Relaxed surfaces of Ba4HfPd2O8 (Immm)

Miller indices refer to the conventional cell with roughly a = 4.0 Å, b = 4.1 Å, c = 29.6 Å. A slab's termination, or an adsorbate's site, needn't be the most stable one. Unless it was free, the lattice is the bulk crystal's, which may come from another functional.

A (001) slab with H2O added as an adsorbate (Ba16H2Hf4O33Pd8), relaxed in r2SCAN with the first 36 atoms held:
63
Lattice="0 8.2518 0 -8.0798 -4.1259 0 0 0 28.1172" pbc="T T F"
O -4.04 0 6.659
O 0 0 6.659
O -4.04 4.126 6.659
O 0 4.126 6.659
Ba -6.06 -2.063 6.808
Ba -6.06 2.063 6.808
Ba -2.02 2.063 6.808
Ba -2.02 6.189 6.808
O -4.04 -2.063 8.63
O -4.04 2.063 8.63
O 0 2.063 8.63
O 0 6.189 8.63
Pd -4.04 0 8.665
Pd 0 0 8.665
Pd -4.04 4.126 8.665
Pd 0 4.126 8.665
Ba -6.06 -2.063 10.715
O -4.04 0 10.722
O 0 0 10.722
Ba -6.06 2.063 10.715
Ba -2.02 2.063 10.715
O -4.04 4.126 10.722
O 0 4.126 10.722
Ba -2.02 6.189 10.715
O -4.04 -2.063 12.809
O -6.06 0 12.809
Hf -4.04 0 12.809
O -2.02 0 12.809
Hf 0 0 12.809
O -4.04 2.063 12.809
O 0 2.063 12.809
O -6.06 4.126 12.809
Hf -4.04 4.126 12.809
O -2.02 4.126 12.809
Hf 0 4.126 12.809
O 0 6.189 12.809
Ba -6.046 -2.063 14.902
O -4.035 0.009 14.893
O -0.007 0.051 14.906
Ba -6.093 2.063 14.903
Ba -2.017 2.063 14.868
O -4.035 4.117 14.893
O -0.007 4.074 14.907
Ba -2.006 6.189 14.918
Pd -4.031 0.008 16.941
Pd -4.03 4.118 16.941
O -0.151 6.188 16.938
Pd -8.064 -4.093 16.977
Pd -8.063 -0.034 16.977
O -4.343 2.063 16.969
O -3.755 6.189 17.001
O -7.694 -2.064 17.076
Ba -5.793 -2.062 18.887
Ba -6.172 2.064 18.853
Ba -2.279 2.063 18.86
Ba -1.931 6.189 18.872
O -4.018 0.029 18.957
O -8.059 0.06 18.99
O -8.062 4.064 18.989
O -4.019 4.095 18.957
H -0.007 1.23 19.965
H -0.006 2.895 19.963
O -0.039 2.063 20.554

A (001) slab with H2O added as an adsorbate (Ba16H2Hf4O33Pd8), relaxed in r2SCAN with the first 36 atoms held:
63
Lattice="0 8.2518 0 -8.0798 -4.1259 0 0 0 28.1172" pbc="T T F"
O -4.04 0 6.659
O 0 0 6.659
O -4.04 4.126 6.659
O 0 4.126 6.659
Ba -6.06 -2.063 6.808
Ba -6.06 2.063 6.808
Ba -2.02 2.063 6.808
Ba -2.02 6.189 6.808
O -4.04 -2.063 8.63
O -4.04 2.063 8.63
O 0 2.063 8.63
O 0 6.189 8.63
Pd -4.04 0 8.665
Pd 0 0 8.665
Pd -4.04 4.126 8.665
Pd 0 4.126 8.665
Ba -6.06 -2.063 10.715
O -4.04 0 10.722
O 0 0 10.722
Ba -6.06 2.063 10.715
Ba -2.02 2.063 10.715
O -4.04 4.126 10.722
O 0 4.126 10.722
Ba -2.02 6.189 10.715
O -4.04 -2.063 12.809
O -6.06 0 12.809
Hf -4.04 0 12.809
O -2.02 0 12.809
Hf 0 0 12.809
O -4.04 2.063 12.809
O 0 2.063 12.809
O -6.06 4.126 12.809
Hf -4.04 4.126 12.809
O -2.02 4.126 12.809
Hf 0 4.126 12.809
O 0 6.189 12.809
O -8.068 -0.023 14.898
O -4.031 -0.022 14.896
Ba -6.06 2.055 14.903
Ba -2.014 2.075 14.88
O -8.031 4.148 14.931
O -4.064 4.149 14.877
Ba -2.058 6.179 14.89
Ba -6.054 -2.055 14.953
O -3.835 2.068 16.843
Pd -0.068 -0.003 16.949
Pd -4.041 4.118 16.927
O -0.317 6.198 16.893
Pd -4.063 0.017 16.957
Pd -0.002 4.137 16.972
O -7.853 -2.071 17.133
O -4.19 -2.058 17.099
Ba -2.042 2.148 18.821
Ba -2.117 6.088 18.847
O -3.954 4.05 18.912
Ba -5.988 -1.996 18.995
O -0.479 -0.045 18.966
O -4.15 0.095 18.97
Ba -5.939 2.079 18.951
O -0.029 4.192 18.976
H -7.809 4.105 19.642
O -6.577 4.096 20.619
H -6.896 4.094 21.524

A (001) slab with H2O added as an adsorbate (Ba16H2Hf4O33Pd8), relaxed in HSE06+D4 with the first 36 atoms held:
63
Lattice="0 8.2518 0 -8.0798 -4.1259 0 0 0 28.1172" pbc="T T F"
O -4.04 0 6.659
O 0 0 6.659
O -4.04 4.126 6.659
O 0 4.126 6.659
Ba -6.06 -2.063 6.808
Ba -6.06 2.063 6.808
Ba -2.02 2.063 6.808
Ba -2.02 6.189 6.808
O -4.04 -2.063 8.63
O -4.04 2.063 8.63
O 0 2.063 8.63
O 0 6.189 8.63
Pd -4.04 0 8.665
Pd 0 0 8.665
Pd -4.04 4.126 8.665
Pd 0 4.126 8.665
Ba -6.06 -2.063 10.715
O -4.04 0 10.722
O 0 0 10.722
Ba -6.06 2.063 10.715
Ba -2.02 2.063 10.715
O -4.04 4.126 10.722
O 0 4.126 10.722
Ba -2.02 6.189 10.715
O -4.04 -2.063 12.809
O -6.06 0 12.809
Hf -4.04 0 12.809
O -2.02 0 12.809
Hf 0 0 12.809
O -4.04 2.063 12.809
O 0 2.063 12.809
O -6.06 4.126 12.809
Hf -4.04 4.126 12.809
O -2.02 4.126 12.809
Hf 0 4.126 12.809
O 0 6.189 12.809
Ba -2.011 2.063 14.839
Ba -6.057 -2.063 14.87
O -4.037 0.011 14.876
O -0.011 0.052 14.887
Ba -6.083 2.063 14.873
O -4.036 4.115 14.876
O -0.011 4.074 14.887
Ba -2.009 6.189 14.886
Pd -8.066 -4.096 16.929
Pd -8.066 -0.031 16.929
Pd -4.035 0.007 16.896
O -4.312 2.063 16.929
Pd -4.034 4.119 16.896
O -3.791 6.189 16.944
O -0.123 6.189 16.888
O -7.72 -2.063 17.005
Ba -5.793 -2.062 18.812
Ba -6.208 2.063 18.782
Ba -2.352 2.063 18.834
Ba -1.933 6.188 18.797
O -4.021 0.02 18.891
O -8.056 0.082 18.916
O -8.056 4.044 18.916
O -4.02 4.107 18.891
H -0.021 1.221 19.842
H -0.021 2.907 19.841
O -0.062 2.064 20.416
